Relaxed structures: GaAs0.5Sb0.5/In0.25Al0.0625Ga0.6875As on In0.25Al0.0625Ga0.6875As(110)

Each layer is strained to the substrate's lattice, and an alloy is one quasirandom cell.

Bulk GaAs0.5Sb0.5, strained in its (110) plane (8 As, 16 Ga and 8 Sb atoms), relaxed in r2SCAN+rVV10:
32
Lattice="8.1473 0 0 0 11.522 0 0 0 8.4208" pbc="T T T"
Ga 3.967 0.016 0.941
Ga 0.086 0.119 1.042
As 2.01 4.251 1.029
As 6.147 4.256 1.017
Ga 4.074 5.572 1.043
Ga 0.012 5.671 0.962
As 1.992 10.133 1.005
Sb 6.133 10.107 1.021
Ga 6.219 2.893 3.044
Ga 2.029 8.774 3.032
As 0.04 1.482 3.12
Sb 4.055 1.46 3.135
Sb 0.033 7.142 3.137
Sb 4.029 7.139 3.119
Ga 1.948 2.981 3.156
Ga 6.105 8.659 3.169
Ga 0.01 0.221 5.258
As 1.992 4.244 5.296
Sb 6.131 4.263 5.28
Ga 3.947 5.67 5.259
Sb 2.007 10.113 5.288
Sb 6.148 10.119 5.31
Ga 4.072 0.122 5.394
Ga 0.104 5.77 5.373
As 0.024 1.48 7.394
As 4.042 1.492 7.412
Ga 2.023 2.892 7.381
As 0.051 7.124 7.41
Sb 4.049 7.137 7.394
Ga 6.234 8.538 7.375
Ga 6.115 2.811 7.465
Ga 1.938 8.656 7.474

Bulk In0.25Al0.0625Ga0.6875As, strained in its (110) plane (1 Al, 16 As, 11 Ga and 4 In atoms), relaxed in r2SCAN+rVV10:
32
Lattice="8.1473 0 0 0 11.522 0 0 0 8.1523" pbc="T T T"
As 1.944 4.321 0.922
As 6.198 4.235 1.024
In 4.093 5.783 1.009
Ga 8.124 5.771 1.001
As 2.037 9.906 1.019
As 6.11 9.884 1.015
In 4.089 11.499 0.997
In 8.133 11.497 0.994
As 4.169 1.438 3.148
In 2.025 2.905 3.1
Ga 6.13 2.9 3.112
As 0.002 7.174 3.07
Al 2.02 8.618 3.104
Ga 6.128 8.606 3.113
As 8.057 1.414 3.157
As 4.071 7.26 3.165
As 6.111 4.37 5.098
Ga 4.094 5.796 5.114
Ga 8.13 5.787 5.109
As 2.024 10.107 5.093
As 6.125 10.082 5.115
Ga 4.091 11.51 5.116
Ga 8.132 11.505 5.115
As 2.041 4.455 5.179
As 0.001 1.504 7.026
As 4.071 1.528 7.042
As 4.082 7.282 7.033
Ga 2.02 2.918 7.073
Ga 6.126 2.908 7.086
As 8.131 7.198 7.118
Ga 2.017 8.621 7.081
Ga 6.125 8.615 7.088

A superlattice of the two layers (2 Al, 48 As, 54 Ga, 8 In and 16 Sb atoms), relaxed in r2SCAN:
128
Lattice="8.1473 0 0 0 11.522 0 0 0 33.1463" pbc="T T T"
Ga 3.973 0.051 0.943
As 6.128 4.311 0.936
Ga 0.007 5.712 0.906
Ga 4.072 5.686 0.926
As 2.013 10.135 0.939
Ga 0.089 0.124 1.048
As 2.025 4.306 1.009
Sb 6.123 10.128 0.999
Ga 6.211 2.945 2.979
Ga 2.031 8.808 2.986
As 0.04 1.532 3.087
Sb 4.049 1.511 3.114
Ga 1.951 3.042 3.135
Sb 0.039 7.167 3.101
Sb 4.028 7.17 3.067
Ga 6.108 8.68 3.144
Ga 0.006 0.271 5.219
Sb 6.135 4.297 5.233
Ga 3.948 5.699 5.205
Sb 2 10.156 5.241
As 1.988 4.285 5.276
Ga 0.102 5.812 5.349
Sb 6.15 10.159 5.277
Ga 4.071 0.159 5.361
Sb 4.046 7.18 7.331
As 0.022 1.517 7.352
As 4.04 1.526 7.38
Ga 6.114 2.846 7.422
Ga 2.022 2.929 7.352
As 0.044 7.167 7.386
Ga 6.23 8.584 7.352
Ga 1.933 8.697 7.43
Ga 3.964 0.05 9.328
Ga 0.08 0.146 9.405
As 2.008 4.301 9.406
As 6.14 4.299 9.396
Ga 4.072 5.62 9.402
Ga 0.005 5.715 9.365
Sb 6.127 10.136 9.436
As 1.991 10.165 9.394
Ga 6.208 2.928 11.421
Ga 2.028 8.821 11.439
As 0.035 1.528 11.454
Sb 4.046 1.491 11.52
Ga 1.945 3.02 11.516
Sb 0.031 7.188 11.548
Sb 4.023 7.178 11.484
Ga 6.097 8.697 11.602
Ga 0.002 0.272 13.569
As 1.977 4.285 13.649
Ga 3.945 5.689 13.604
Sb 6.131 4.302 13.66
Sb 1.988 10.155 13.706
Sb 6.154 10.173 13.744
Ga 4.065 0.16 13.783
Ga 0.09 5.813 13.787
As 0.007 1.516 15.682
Ga 2.006 2.932 15.717
Sb 4.062 7.205 15.688
As 4.054 1.562 15.776
Ga 6.235 8.595 15.827
Ga 6.129 2.874 15.859
As 0.016 7.125 15.859
Ga 1.92 8.636 15.869
As 1.932 4.271 17.768
In 4.086 11.464 17.836
In 8.127 11.497 17.821
As 6.219 4.184 17.945
Ga 8.132 5.726 17.904
As 2.017 9.908 17.939
As 6.124 9.862 17.893
In 4.097 5.683 17.967
In 2.026 2.844 19.949
As 4.179 1.388 20.008
As 8.056 1.363 20.028
Ga 6.139 2.85 20.017
As 0.004 7.145 19.952
Al 2.019 8.584 19.998
Ga 6.134 8.58 19.99
As 4.074 7.231 20.064
As 6.114 4.336 21.986
As 2.046 4.408 22.032
Ga 8.138 5.749 21.984
Ga 4.094 5.762 22.01
As 6.126 10.043 21.991
As 2.031 10.065 21.982
Ga 4.094 11.47 21.986
Ga 8.138 11.458 21.992
As 0.006 1.461 23.908
As 4.076 1.488 23.913
Ga 2.025 2.879 23.94
As 4.084 7.237 23.935
Ga 6.131 2.869 23.965
As 8.137 7.158 23.99
Ga 2.022 8.582 23.966
Ga 6.128 8.574 23.958
As 1.946 4.269 25.954
Ga 8.133 5.726 26.017
As 2.039 9.873 26.049
As 6.115 9.855 26.025
In 4.09 11.466 26.028
In 8.137 11.47 26.049
As 6.205 4.193 26.051
In 4.094 5.734 26.061
In 2.025 2.864 28.148
Ga 6.134 2.869 28.142
As 0.006 7.131 28.075
Al 2.023 8.573 28.121
Ga 6.135 8.57 28.108
As 4.175 1.405 28.183
As 8.055 1.371 28.235
As 4.076 7.222 28.211
As 6.112 4.332 30.126
Ga 8.141 5.752 30.115
As 6.119 10.028 30.105
As 2.035 10.068 30.099
Ga 4.095 11.467 30.145
As 2.044 4.411 30.236
Ga 4.09 5.765 30.168
Ga 8.134 11.457 30.206
As 0.015 1.466 32.143
As 4.061 1.46 32.094
Ga 2.037 2.877 32.144
Ga 6.114 2.852 32.105
As 0.011 7.197 32.094
As 4.067 7.2 32.141
Ga 2.032 8.634 32.111
Ga 6.118 8.559 32.065
